Relaxed structures from a DFT study of C (Fd-3m); in biaxial tension in (100)

They can include metastable forms, forms that only their symmetry keeps from distorting, and reference structures, such as a clean host or a free molecule. Many lattices were held, and may come from another functional.

The crystal (C), relaxed in r2SCAN with its biaxial tensile strain held at 0.8% and its other strains free:
{"group": "I4_1/amd", "origin": 2, "cell": {"a": 2.536, "c": 3.552}, "sites": [["C", "4a", 0, 0.25, 0.875]]}

The crystal (C), relaxed in r2SCAN with its biaxial tensile strain held at 2% and its other strains free:
{"group": "I4_1/amd", "origin": 2, "cell": {"a": 2.567, "c": 3.543}, "sites": [["C", "4a", 0, 0.25, 0.875]]}

The crystal (C), relaxed in r2SCAN with its biaxial tensile strain held at 4% and its other strains free:
{"group": "I4_1/amd", "origin": 2, "cell": {"a": 2.617, "c": 3.529}, "sites": [["C", "4a", 0, 0.25, 0.875]]}

The crystal (C), relaxed in r2SCAN with its biaxial tensile strain held at 6% and its other strains free:
{"group": "I4_1/amd", "origin": 2, "cell": {"a": 2.667, "c": 3.515}, "sites": [["C", "4a", 0, 0.25, 0.875]]}

The crystal (C), relaxed in r2SCAN with its biaxial tensile strain held at 8% and its other strains free:
{"group": "I4_1/amd", "origin": 2, "cell": {"a": 2.717, "c": 3.501}, "sites": [["C", "4a", 0, 0.25, 0.875]]}

The crystal (C), relaxed in r2SCAN with its biaxial tensile strain held at 10% and its other strains free:
{"group": "I4_1/amd", "origin": 2, "cell": {"a": 2.768, "c": 3.488}, "sites": [["C", "4a", 0, 0.25, 0.875]]}

The crystal (C), relaxed in r2SCAN with its biaxial tensile strain held at 12% and its other strains free:
{"group": "I4_1/amd", "origin": 2, "cell": {"a": 2.818, "c": 3.475}, "sites": [["C", "4a", 0, 0.25, 0.875]]}

The crystal (C), relaxed in r2SCAN with its biaxial tensile strain held at 14% and its other strains free:
{"group": "I4_1/amd", "origin": 2, "cell": {"a": 2.868, "c": 3.462}, "sites": [["C", "4a", 0, 0.25, 0.875]]}

The crystal (C), relaxed in r2SCAN with its biaxial tensile strain held at 16% and its other strains free:
{"group": "I4_1/amd", "origin": 2, "cell": {"a": 2.919, "c": 3.449}, "sites": [["C", "4a", 0, 0.25, 0.875]]}

The crystal (C), relaxed in r2SCAN with its biaxial tensile strain held at 18% and its other strains free:
{"group": "I4_1/amd", "origin": 2, "cell": {"a": 2.969, "c": 3.436}, "sites": [["C", "4a", 0, 0.25, 0.875]]}

The crystal (C), relaxed in r2SCAN with its biaxial tensile strain held at 20% and its other strains free:
{"group": "I4_1/amd", "origin": 2, "cell": {"a": 3.019, "c": 3.42}, "sites": [["C", "4a", 0, 0.25, 0.875]]}

The crystal (C), relaxed in r2SCAN with its biaxial tensile strain held at 22% and its other strains free:
{"group": "I4_1/amd", "origin": 2, "cell": {"a": 3.07, "c": 3.399}, "sites": [["C", "4a", 0, 0.25, 0.875]]}

The crystal (C), relaxed in r2SCAN with its biaxial tensile strain held at 24% and its other strains free:
{"group": "I4_1/amd", "origin": 2, "cell": {"a": 3.12, "c": 3.376}, "sites": [["C", "4a", 0, 0.25, 0.875]]}

The crystal (C), relaxed in r2SCAN with its biaxial tensile strain held at 28% and its other strains free:
{"group": "I4_1/amd", "origin": 2, "cell": {"a": 3.221, "c": 3.323}, "sites": [["C", "4a", 0, 0.25, 0.875]]}

The crystal (C), relaxed in r2SCAN with its biaxial tensile strain held at 30% and its other strains free:
{"group": "I4_1/amd", "origin": 2, "cell": {"a": 3.271, "c": 3.296}, "sites": [["C", "4a", 0, 0.25, 0.875]]}

The crystal (C), relaxed in r2SCAN with its biaxial tensile strain held at 32% and its other strains free:
{"group": "I4_1/amd", "origin": 2, "cell": {"a": 3.321, "c": 3.264}, "sites": [["C", "4a", 0, 0.25, 0.875]]}

The crystal (C), relaxed in r2SCAN with its biaxial tensile strain held at 26% and its other strains free:
{"group": "I4_1/amd", "origin": 2, "cell": {"a": 3.17, "c": 3.351}, "sites": [["C", "4a", 0, 0.25, 0.875]]}

The crystal (C), relaxed in PBEsol with its biaxial tensile strain held at 0.8% and its other strains free:
{"group": "I4_1/amd", "origin": 2, "cell": {"a": 2.533, "c": 3.547}, "sites": [["C", "4a", 0, 0.25, 0.875]]}

The crystal (C), relaxed in PBEsol with its biaxial tensile strain held at 2% and its other strains free:
{"group": "I4_1/amd", "origin": 2, "cell": {"a": 2.564, "c": 3.536}, "sites": [["C", "4a", 0, 0.25, 0.875]]}

The crystal (C), relaxed in PBEsol with its biaxial tensile strain held at 4% and its other strains free:
{"group": "I4_1/amd", "origin": 2, "cell": {"a": 2.614, "c": 3.518}, "sites": [["C", "4a", 0, 0.25, 0.875]]}

The crystal (C), relaxed in PBEsol with its biaxial tensile strain held at 6% and its other strains free:
{"group": "I4_1/amd", "origin": 2, "cell": {"a": 2.664, "c": 3.501}, "sites": [["C", "4a", 0, 0.25, 0.875]]}

The crystal (C), relaxed in PBEsol with its biaxial tensile strain held at 8% and its other strains free:
{"group": "I4_1/amd", "origin": 2, "cell": {"a": 2.714, "c": 3.484}, "sites": [["C", "4a", 0, 0.25, 0.875]]}

The crystal (C), relaxed in PBEsol with its biaxial tensile strain held at 10% and its other strains free:
{"group": "I4_1/amd", "origin": 2, "cell": {"a": 2.765, "c": 3.467}, "sites": [["C", "4a", 0, 0.25, 0.875]]}

The crystal (C), relaxed in PBEsol with its biaxial tensile strain held at 12% and its other strains free:
{"group": "I4_1/amd", "origin": 2, "cell": {"a": 2.815, "c": 3.451}, "sites": [["C", "4a", 0, 0.25, 0.875]]}

The crystal (C), relaxed in PBEsol with its biaxial tensile strain held at 14% and its other strains free:
{"group": "I4_1/amd", "origin": 2, "cell": {"a": 2.865, "c": 3.435}, "sites": [["C", "4a", 0, 0.25, 0.875]]}

The crystal (C), relaxed in PBEsol with its biaxial tensile strain held at 16% and its other strains free:
{"group": "I4_1/amd", "origin": 2, "cell": {"a": 2.915, "c": 3.419}, "sites": [["C", "4a", 0, 0.25, 0.875]]}

The crystal (C), relaxed in PBEsol with its biaxial tensile strain held at 18% and its other strains free:
{"group": "I4_1/amd", "origin": 2, "cell": {"a": 2.966, "c": 3.4}, "sites": [["C", "4a", 0, 0.25, 0.875]]}

The crystal (C), relaxed in PBEsol with its biaxial tensile strain held at 20% and its other strains free:
{"group": "I4_1/amd", "origin": 2, "cell": {"a": 3.016, "c": 3.376}, "sites": [["C", "4a", 0, 0.25, 0.875]]}

The crystal (C), relaxed in PBEsol with its biaxial tensile strain held at 22% and its other strains free:
{"group": "I4_1/amd", "origin": 2, "cell": {"a": 3.066, "c": 3.347}, "sites": [["C", "4a", 0, 0.25, 0.875]]}

The crystal (C), relaxed in PBEsol with its biaxial tensile strain held at 24% and its other strains free:
{"group": "I4_1/amd", "origin": 2, "cell": {"a": 3.117, "c": 3.316}, "sites": [["C", "4a", 0, 0.25, 0.875]]}

The crystal (C), relaxed in PBEsol with its biaxial tensile strain held at 28% and its other strains free:
{"group": "I4_1/amd", "origin": 2, "cell": {"a": 3.217, "c": 3.245}, "sites": [["C", "4a", 0, 0.25, 0.875]]}

The crystal (C), relaxed in PBEsol with its biaxial tensile strain held at 30% and its other strains free:
{"group": "I4_1/amd", "origin": 2, "cell": {"a": 3.267, "c": 3.205}, "sites": [["C", "4a", 0, 0.25, 0.875]]}

The crystal (C), relaxed in PBEsol with its biaxial tensile strain held at 32% and its other strains free:
{"group": "I4_1/amd", "origin": 2, "cell": {"a": 3.318, "c": 3.158}, "sites": [["C", "4a", 0, 0.25, 0.875]]}

The crystal (C), relaxed in PBEsol with its biaxial tensile strain held at 34% and its other strains free:
{"group": "I4_1/amd", "origin": 2, "cell": {"a": 3.368, "c": 3.102}, "sites": [["C", "4a", 0, 0.25, 0.875]]}

The crystal (C), relaxed in PBEsol with its biaxial tensile strain held at 26% and its other strains free:
{"group": "I4_1/amd", "origin": 2, "cell": {"a": 3.167, "c": 3.283}, "sites": [["C", "4a", 0, 0.25, 0.875]]}

The crystal (C), relaxed in RPBE with the lattice free:
{"group": "Fd-3m", "origin": 2, "cell": {"a": 3.588}, "sites": [["C", "8a", 0.125, 0.125, 0.125]]}

The crystal (C), relaxed in RPBE with its biaxial tensile strain held at 0.8% and its other strains free:
{"group": "I4_1/amd", "origin": 2, "cell": {"a": 2.557, "c": 3.582}, "sites": [["C", "4a", 0, 0.25, 0.875]]}

The crystal (C), relaxed in RPBE with its biaxial tensile strain held at 2% and its other strains free:
{"group": "I4_1/amd", "origin": 2, "cell": {"a": 2.588, "c": 3.572}, "sites": [["C", "4a", 0, 0.25, 0.875]]}

The crystal (C), relaxed in RPBE with its biaxial tensile strain held at 4% and its other strains free:
{"group": "I4_1/amd", "origin": 2, "cell": {"a": 2.639, "c": 3.558}, "sites": [["C", "4a", 0, 0.25, 0.875]]}

The crystal (C), relaxed in RPBE with its biaxial tensile strain held at 6% and its other strains free:
{"group": "I4_1/amd", "origin": 2, "cell": {"a": 2.689, "c": 3.543}, "sites": [["C", "4a", 0, 0.25, 0.875]]}

The crystal (C), relaxed in RPBE with its biaxial tensile strain held at 8% and its other strains free:
{"group": "I4_1/amd", "origin": 2, "cell": {"a": 2.74, "c": 3.53}, "sites": [["C", "4a", 0, 0.25, 0.875]]}

The crystal (C), relaxed in RPBE with its biaxial tensile strain held at 10% and its other strains free:
{"group": "I4_1/amd", "origin": 2, "cell": {"a": 2.791, "c": 3.517}, "sites": [["C", "4a", 0, 0.25, 0.875]]}

The crystal (C), relaxed in RPBE with its biaxial tensile strain held at 12% and its other strains free:
{"group": "I4_1/amd", "origin": 2, "cell": {"a": 2.842, "c": 3.504}, "sites": [["C", "4a", 0, 0.25, 0.875]]}

The crystal (C), relaxed in RPBE with its biaxial tensile strain held at 14% and its other strains free:
{"group": "I4_1/amd", "origin": 2, "cell": {"a": 2.892, "c": 3.492}, "sites": [["C", "4a", 0, 0.25, 0.875]]}

The crystal (C), relaxed in RPBE with its biaxial tensile strain held at 16% and its other strains free:
{"group": "I4_1/amd", "origin": 2, "cell": {"a": 2.943, "c": 3.48}, "sites": [["C", "4a", 0, 0.25, 0.875]]}

The crystal (C), relaxed in RPBE with its biaxial tensile strain held at 18% and its other strains free:
{"group": "I4_1/amd", "origin": 2, "cell": {"a": 2.994, "c": 3.468}, "sites": [["C", "4a", 0, 0.25, 0.875]]}

The crystal (C), relaxed in RPBE with its biaxial tensile strain held at 20% and its other strains free:
{"group": "I4_1/amd", "origin": 2, "cell": {"a": 3.045, "c": 3.454}, "sites": [["C", "4a", 0, 0.25, 0.875]]}

The crystal (C), relaxed in RPBE with its biaxial tensile strain held at 22% and its other strains free:
{"group": "I4_1/amd", "origin": 2, "cell": {"a": 3.095, "c": 3.436}, "sites": [["C", "4a", 0, 0.25, 0.875]]}

The crystal (C), relaxed in RPBE with its biaxial tensile strain held at 28% and its other strains free:
{"group": "I4_1/amd", "origin": 2, "cell": {"a": 3.248, "c": 3.365}, "sites": [["C", "4a", 0, 0.25, 0.875]]}

The crystal (C), relaxed in RPBE with its biaxial tensile strain held at 30% and its other strains free:
{"group": "I4_1/amd", "origin": 2, "cell": {"a": 3.298, "c": 3.34}, "sites": [["C", "4a", 0, 0.25, 0.875]]}

The crystal (C), relaxed in RPBE with its biaxial tensile strain held at 32% and its other strains free:
{"group": "I4_1/amd", "origin": 2, "cell": {"a": 3.349, "c": 3.311}, "sites": [["C", "4a", 0, 0.25, 0.875]]}

The crystal (C), relaxed in RPBE with its biaxial tensile strain held at 26% and its other strains free:
{"group": "I4_1/amd", "origin": 2, "cell": {"a": 3.197, "c": 3.392}, "sites": [["C", "4a", 0, 0.25, 0.875]]}

The crystal (C), relaxed in RPBE with its biaxial tensile strain held at 24% and its other strains free:
{"group": "I4_1/amd", "origin": 2, "cell": {"a": 3.146, "c": 3.414}, "sites": [["C", "4a", 0, 0.25, 0.875]]}
